Relaxed surfaces of CoFe5B2 (I-4m2)

Miller indices refer to the conventional cell with roughly a = 2.9 Å, c = 38.4 Å. A slab's termination, or an adsorbate's site, needn't be the most stable one. Unless it was free, the lattice is the bulk crystal's, which may come from another functional.

A (110) slab (24 B, 12 Co and 60 Fe atoms, net moment 176.1 μB), relaxed in r2SCAN with the first 32 atoms held:
96
Lattice="4.0727 0 0 -2.0364 19.1748 0 0 0 25.3401" pbc="T T F"
B 1.018 6.007 11.143
Fe 3.055 6.663 11.143
Fe 1.018 8.211 11.143
Co -1.018 9.587 11.143
Fe 1.018 10.964 11.143
Fe -1.018 12.512 11.143
B 1.018 13.168 11.143
Co 0 0 12.161
Fe 2.036 1.389 12.161
Fe 0 2.829 12.161
Fe 2.036 4.35 12.161
B 0 5.011 12.161
B 2.036 14.164 12.161
Fe 0 14.825 12.161
Fe 2.036 16.346 12.161
Fe 0 17.786 12.161
B 3.055 6.007 13.179
Fe 1.018 6.663 13.179
Fe 3.055 8.211 13.179
Co 1.018 9.587 13.179
Fe -1.018 10.964 13.179
Fe 1.018 12.512 13.179
B -1.018 13.168 13.179
Co 2.036 0 14.197
Fe 0 1.389 14.197
Fe 2.036 2.829 14.197
Fe 0 4.35 14.197
B 2.036 5.011 14.197
B 0 14.164 14.197
Fe 2.036 14.825 14.197
Fe 0 16.346 14.197
Fe 2.036 17.786 14.197
B 1.072 6.07 7.056
Fe 3.035 6.715 7.114
Fe 1.026 8.218 7.116
Fe 1.01 10.957 7.116
Fe -0.999 12.46 7.114
B 0.964 13.105 7.056
Co -1.018 9.587 7.188
B 0 5.011 7.85
B 2.036 14.164 7.85
Fe 2.033 1.382 8.145
Fe -0.005 2.863 8.122
Fe 2.022 4.394 8.098
Fe 0.015 14.781 8.098
Fe 2.041 16.312 8.122
Fe 0.003 17.793 8.145
Co 0 0 8.211
B 3.086 5.977 9.07
Fe 1.026 6.678 9.133
Fe 3.059 8.2 9.118
Co 1.018 9.587 9.129
Fe -1.023 10.975 9.118
Fe 1.011 12.497 9.133
B -1.05 13.197 9.07
Co 2.036 0 10.142
Fe 0.001 1.401 10.135
Fe 2.039 2.842 10.117
Fe 0.007 4.364 10.106
B 2.047 5.023 10.119
B -0.011 14.151 10.119
Fe 2.03 14.811 10.106
Fe -0.003 16.333 10.117
Fe 2.036 17.774 10.135
B 1.005 6.001 15.218
Fe 3.048 6.656 15.232
Fe 1.017 8.197 15.224
Co -1.018 9.587 15.202
Fe 1.02 10.978 15.224
Fe -1.012 12.519 15.232
B 1.032 13.173 15.218
Co 0 0 16.211
Fe 2.034 1.403 16.216
Fe -0.003 2.841 16.223
Fe 2.03 4.349 16.203
Fe 0.006 14.826 16.203
Fe 2.039 16.334 16.223
Fe 0.002 17.772 16.216
B -0.029 5.056 16.273
B 2.066 14.119 16.273
Co 1.018 9.587 17.128
Fe 1.043 6.632 17.249
Fe 3.052 8.226 17.219
Fe -1.016 10.949 17.219
Fe 0.993 12.542 17.249
B 3.063 6.049 17.489
B -1.027 13.126 17.489
Co 2.036 0 18.129
Fe -0.003 1.366 18.219
Fe 2.034 2.857 18.24
Fe 0.019 4.304 18.193
Fe 2.018 14.871 18.193
Fe 0.002 16.318 18.24
Fe 2.039 17.809 18.219
B 1.992 4.98 18.273
B 0.044 14.195 18.273

A (112) slab (24 B, 12 Co and 60 Fe atoms, net moment 175.8 μB), relaxed in r2SCAN:
96
Lattice="4.0727 0 0 0 19.2827 0 0 0 25.3233" pbc="T T F"
B 4.021 13.905 7.078
B 1.076 5.716 7.214
Fe 2.048 14.568 7.233
Fe 3.041 6.353 7.343
Fe 4.061 16.009 7.345
Fe 1.03 7.848 7.499
Fe 2.027 17.484 7.522
Co 3.059 9.206 7.718
B 1.02 12.76 7.745
Co 4.064 18.829 7.747
Fe 2.03 0.929 7.808
Fe 1.017 10.565 7.784
Fe 4.068 2.409 7.938
B 0.007 4.577 7.89
Fe 3.074 12.154 7.918
Fe 2.028 3.942 8.072
B 2 13.614 9.06
B 3.095 5.417 9.202
Fe 4.059 14.307 9.209
Fe 1.035 6.107 9.341
Fe 2.025 15.807 9.352
Fe 3.066 7.623 9.49
Fe 4.062 17.235 9.511
Co 1.024 9 9.647
Co 2.03 18.632 9.659
Fe 4.069 0.746 9.794
Fe 3.055 10.382 9.765
Fe 2.039 2.185 9.914
Fe 1.008 11.912 9.921
B 3.036 12.56 10.005
Fe 0.013 3.704 10.059
B 2.055 4.358 10.143
B 4.06 13.431 11.132
Fe 2.026 14.081 11.202
B 1.034 5.229 11.272
Fe 3.068 5.876 11.34
Fe 4.061 15.595 11.371
Fe 1.031 7.412 11.513
Fe 2.027 17.03 11.521
Co 3.064 8.784 11.654
Co 4.065 18.42 11.664
Fe 2.03 0.532 11.803
Fe 1.024 10.154 11.797
Fe 4.071 1.969 11.945
Fe 3.055 11.686 11.96
B 1.019 12.331 12.029
Fe 2.038 3.479 12.096
B 0.001 4.13 12.166
B 2.037 13.218 13.157
Fe 0.001 13.868 13.227
B 3.055 5.016 13.295
Fe 1.019 5.661 13.364
Fe 2.034 15.378 13.378
Fe 3.061 7.193 13.526
Fe 4.066 16.816 13.52
Co 1.027 8.563 13.67
Co 2.029 18.21 13.66
Fe 4.063 0.317 13.802
Fe 3.067 9.935 13.811
Fe 2.025 1.752 13.952
Fe 1.032 11.471 13.983
Fe 4.062 3.266 14.122
B 3.071 12.118 14.051
B 2.024 3.916 14.191
B 0.019 12.989 15.18
B 0.999 4.788 15.318
Fe 2.05 13.643 15.264
Fe 3.045 5.435 15.402
Fe 0.003 15.162 15.409
Fe 2.032 16.602 15.529
Fe 1.019 6.965 15.558
Co 3.061 8.347 15.676
Co 4.067 17.998 15.664
Fe 2.026 0.112 15.813
Fe 1.03 9.724 15.833
Fe 4.061 1.541 15.971
Fe 3.072 11.24 15.982
Fe 2.023 3.04 16.115
B 1.059 11.93 16.121
B 4.036 3.733 16.263
Fe 4.065 13.405 17.252
Fe 1.038 5.193 17.406
B 2.043 12.77 17.433
Fe 2.031 14.938 17.385
Fe 3.054 6.782 17.54
Fe 4.066 16.418 17.515
B 3.056 4.587 17.578
Co 1.023 8.141 17.605
Co 2.028 17.801 17.576
Fe 3.067 9.499 17.825
Fe 4.063 19.146 17.802
Fe 2.025 1.339 17.978
Fe 1.004 10.994 17.98
Fe 0.012 2.779 18.09
B 3.113 11.631 18.109
B 1.985 3.442 18.246

A (001) slab (4 B, 2 Co and 10 Fe atoms, net moment 29.1 μB), relaxed in r2SCAN with the first 8 atoms held:
16
Lattice="2.8799 0 0 0 2.8799 0 0 0 31.7674" pbc="T T F"
Fe 1.44 0 11.371
B 0 1.44 12.027
B 0 0 13.023
Fe 1.44 1.44 13.684
Fe 0 0 15.205
Fe 1.44 1.44 16.646
Co 0 0 18.034
Fe 1.44 1.44 19.423
Fe 0 1.44 7.121
Co 1.44 0 8.436
Fe 0 1.44 9.834
Fe 0 0 20.868
Fe 1.44 1.44 22.359
B 0 0 23.065
B 1.44 0 24.129
Fe 0 1.44 24.562

A (114) slab (24 B, 12 Co and 60 Fe atoms, net moment 176.1 μB), relaxed in r2SCAN with the first 35 atoms held:
96
Lattice="4.0727 0 0 2.0364 19.6026 0 0 0 26.128" pbc="T T F"
Fe 5.091 11.181 10.954
B 3.055 11.823 11.09
Fe 4.073 16.552 11.054
Co 2.036 17.91 11.342
B 1.018 4.395 11.594
Fe 4.073 19.269 11.631
Fe 3.055 5.037 11.731
Fe 4.073 1.075 11.93
Fe 1.018 6.551 12.052
Fe 2.036 2.563 12.246
Co 3.055 7.897 12.338
B 4.073 12.586 12.293
B 4.073 3.209 12.383
Fe 2.036 13.232 12.43
Fe 1.018 9.244 12.624
Fe 4.073 14.72 12.747
Fe 3.055 10.758 12.946
Fe 2.036 16.129 13.046
B 5.091 11.4 13.082
Co 4.073 17.487 13.334
B 3.055 3.972 13.586
Fe 2.036 18.845 13.623
Fe 1.018 4.614 13.723
Fe 2.036 0.651 13.922
Fe 3.055 6.128 14.044
Fe 4.073 2.14 14.238
Co 1.018 7.474 14.33
B 2.036 12.163 14.285
B 2.036 2.786 14.375
Fe 4.073 12.809 14.422
Fe 3.055 8.821 14.616
Fe 2.036 14.297 14.739
Fe 5.091 10.335 14.938
Fe 4.073 15.706 15.038
B 3.055 10.976 15.074
Fe 4.078 17.436 7.243
Co 2.036 18.787 7.519
B 1.073 5.303 7.612
Fe 2.036 0.529 7.738
Fe 3.038 5.924 7.808
Fe 4.07 1.956 8
Fe 1.031 7.392 8.111
B 4.076 4.102 8.167
Fe 2.024 3.453 8.287
B 4.03 13.441 8.313
Co 3.062 8.72 8.472
Fe 2.051 14.074 8.484
Fe 5.096 10.06 8.678
Fe 4.066 15.483 8.801
B 5.099 12.233 8.866
Fe 3.075 11.622 8.98
Fe 2.033 16.895 8.982
Co 4.075 18.315 9.384
B 3.091 4.802 9.563
Fe 4.074 0.084 9.668
Fe 1.03 5.472 9.768
Fe 2.039 1.515 9.946
Fe 3.063 6.965 10.07
Fe 4.081 3.006 10.24
B 2.008 12.966 10.254
B 2.05 3.649 10.389
Co 1.024 8.317 10.367
Fe 4.069 13.645 10.461
Fe 3.057 9.679 10.631
Fe 2.033 15.121 10.753
Co 2.035 17.085 15.305
B 1.004 3.54 15.578
Fe 4.069 18.436 15.612
Fe 3.048 4.177 15.727
Fe 4.068 0.243 15.91
Fe 1.016 5.683 16.039
Fe 2.029 1.722 16.199
Co 3.054 7.044 16.301
B 4.084 11.737 16.276
B 4.041 2.396 16.414
Fe 2.038 12.363 16.427
Fe 1.019 8.396 16.599
Fe 3.061 9.89 16.883
Fe 4.071 13.898 16.852
Fe 2.037 15.343 16.967
B 5.124 10.551 17.086
Co 4.073 16.67 17.228
Fe 2.033 17.999 17.561
Fe 1.041 3.733 17.698
B 3.061 3.114 17.81
Fe 4.07 19.45 17.885
Fe 3.051 5.295 17.993
Fe 4.089 1.265 18.138
Co 1.016 6.635 18.195
Fe 4.039 11.823 18.345
B 1.989 1.909 18.358
B 2.02 11.257 18.515
Fe 2.026 13.437 18.537
Fe 3.055 7.957 18.555
Fe 0.993 9.421 18.84
B 3.089 10.041 19.052

A (116) slab (24 B, 12 Co and 60 Fe atoms, net moment 175.8 μB), relaxed in r2SCAN:
96
Lattice="4.0727 0 0 0 20.1245 0 0 0 26.0151" pbc="T T F"
B 1.063 6.095 7.106
Fe 0.004 2.672 7.296
Fe 3.039 6.691 7.375
B 4.068 4.834 7.527
Fe 2.017 4.261 7.641
Fe 1.026 8.122 7.794
Fe 0.003 18.208 7.924
Co 3.057 9.407 8.269
Co 2.039 19.541 8.301
Fe 1.017 10.723 8.597
B 4.021 14.13 8.556
Fe 0.004 0.665 8.699
Fe 2.042 14.747 8.782
Fe 2.043 2.074 8.934
B 3.099 5.41 9.015
Fe 3.066 12.254 9.037
B 1.017 12.872 8.982
Fe 1.036 6.043 9.282
Fe 4.056 16.112 9.256
Fe 0.013 3.547 9.497
Fe 2.025 17.511 9.582
B 2.06 4.152 9.705
Fe 3.066 7.505 9.699
Co 1.025 8.82 10.12
Co 4.067 18.855 10.153
B 1.996 13.467 10.434
Fe 3.055 10.151 10.501
Fe 2.033 0.087 10.556
Fe 4.056 14.116 10.714
Fe 1.008 11.629 10.947
Fe 4.072 1.466 11
B 1.043 4.79 10.988
Fe 3.072 5.413 11.178
B 3.036 12.246 11.155
Fe 2.021 15.552 11.153
Fe 2.042 2.911 11.44
B 0.005 3.535 11.642
Fe 1.034 6.889 11.639
Fe 4.059 16.936 11.623
Co 3.066 8.208 12.043
Co 2.026 18.263 12.038
Fe 1.027 9.525 12.447
B 4.06 12.873 12.434
Fe 4.062 19.598 12.492
Fe 2.028 13.498 12.628
Fe 2.024 0.852 12.92
B 3.055 4.179 12.92
Fe 3.056 10.998 12.898
Fe 1.02 4.799 13.117
B 1.019 11.618 13.095
Fe 4.061 14.945 13.095
Fe 4.064 2.3 13.387
Fe 2.025 16.324 13.523
B 2.024 2.925 13.581
Fe 3.063 6.273 13.568
Co 1.03 7.589 13.972
Co 4.062 17.658 13.977
Fe 3.071 8.908 14.376
B 2.042 12.262 14.373
Fe 2.022 18.986 14.392
Fe 0.006 12.886 14.575
Fe 1.036 10.384 14.837
Fe 4.057 0.245 14.862
B 1 3.551 14.86
B 3.079 11.007 15.027
Fe 2.035 14.332 15.015
Fe 3.044 4.168 15.068
Fe 2.02 1.682 15.301
Fe 1.018 5.646 15.514
Fe 4.069 15.711 15.459
B 4.032 2.331 15.581
Co 3.061 6.977 15.895
Co 2.031 17.067 15.863
Fe 1.029 8.293 16.317
B 0.024 11.645 16.31
Fe 4.061 18.411 16.433
Fe 2.05 12.251 16.518
Fe 3.072 9.754 16.733
Fe 2.02 19.809 16.76
B 3.053 2.925 17.034
Fe 1.029 3.544 16.978
B 1.063 10.387 17
Fe 0.006 13.723 17.081
Fe 0.006 1.051 17.233
Fe 2.041 15.132 17.316
Fe 3.054 5.075 17.418
B 1.984 1.667 17.459
Co 1.021 6.39 17.746
Co 0.002 16.381 17.714
Fe 2.039 17.713 18.091
Fe 3.062 7.675 18.221
Fe 4.053 11.537 18.374
B 2.032 10.964 18.488
Fe 1.003 9.107 18.64
Fe 2.041 13.125 18.719
B 3.1 9.703 18.909

A (118) slab (24 B, 12 Co and 60 Fe atoms, net moment 176.3 μB), relaxed in r2SCAN with the first 35 atoms held:
96
Lattice="4.0727 0 0 2.0364 20.8332 0 0 0 25.2168" pbc="T T F"
Fe 2.036 15.045 10.65
Co 3.055 7.63 10.819
Fe 2.036 0.215 10.987
Fe 4.073 16.37 11.213
B 3.055 3.538 11.293
Fe 1.018 8.897 11.357
Fe 1.018 4.142 11.55
Fe 4.073 1.615 11.582
B 4.073 12.24 11.671
B 2.036 2.223 11.841
Co 2.036 17.648 11.756
Fe 2.036 12.848 11.929
Fe 3.055 10.321 11.962
Fe 3.055 5.567 12.155
B 5.091 10.925 12.218
Fe 4.073 18.926 12.299
Fe 4.073 14.249 12.524
Co 1.018 6.834 12.693
Fe 2.036 20.252 12.862
Fe 2.036 15.574 13.087
B 1.018 2.742 13.167
Fe 3.055 8.101 13.231
Fe 3.055 3.346 13.424
Fe 2.036 0.819 13.457
B 2.036 11.444 13.545
Co 4.073 16.852 13.63
B 4.073 1.427 13.715
Fe 1.018 9.525 13.836
Fe 4.073 12.052 13.803
Fe 1.018 4.77 14.029
B 3.055 10.129 14.093
Fe 2.036 18.13 14.173
Fe 2.036 13.453 14.398
Co 3.055 6.038 14.567
Fe 4.073 19.456 14.736
Co 3.063 9.261 7.226
Fe 2.031 1.766 7.427
B 3.092 5.193 7.568
Fe 4.078 17.962 7.637
Fe 5.091 10.503 7.755
Fe 4.043 3.312 7.92
B 2.021 3.898 7.857
Fe 0.998 5.761 7.893
B 4.024 13.862 7.928
Co 2.04 19.254 8.133
B 5.097 12.58 8.239
Fe 2.054 14.45 8.219
Fe 3.07 11.959 8.26
Fe 3.054 7.132 8.433
Fe 4.076 20.466 8.629
Fe 4.066 15.767 8.794
Co 1.016 8.412 8.926
Fe 4.075 1.013 9.003
Fe 2.033 17.124 9.238
B 1.051 4.33 9.395
Fe 3.053 9.703 9.48
Fe 2.04 2.432 9.7
Fe 3.062 4.939 9.722
B 2.005 13.037 9.755
Co 4.074 18.409 9.912
B 4.087 3.015 9.97
Fe 5.084 11.147 10.082
Fe 4.068 13.655 10.083
Fe 1.022 6.352 10.275
B 3.041 11.741 10.346
Fe 2.038 19.716 10.438
B 3.039 1.944 15.036
Fe 4.075 14.783 14.95
Fe 1.022 7.321 15.095
Fe 4.066 0.018 15.294
Fe 1.014 2.526 15.308
B 4.086 10.647 15.416
Co 2.039 16.09 15.475
B 2.003 0.63 15.62
Fe 3.06 8.717 15.663
Fe 2.04 11.229 15.686
Fe 3.052 3.972 16.008
B 1.051 9.333 15.985
Fe 4.071 17.376 16.148
Co 1.014 5.273 16.367
Fe 4.075 12.647 16.39
Fe 2.032 18.731 16.59
Fe 2.042 14.032 16.759
Fe 3.05 6.477 16.969
B 1.033 1.095 17.149
Fe 3.08 1.676 17.093
Fe 4.091 20.046 17.157
Co 4.079 15.245 17.254
Fe 0.992 7.882 17.48
B 2.021 9.743 17.526
Fe 4.041 10.333 17.464
B 6.071 20.636 17.454
Fe 1.013 3.222 17.586
Fe 2.044 16.541 17.749
B 3.086 8.441 17.819
Fe 2.027 11.882 17.959
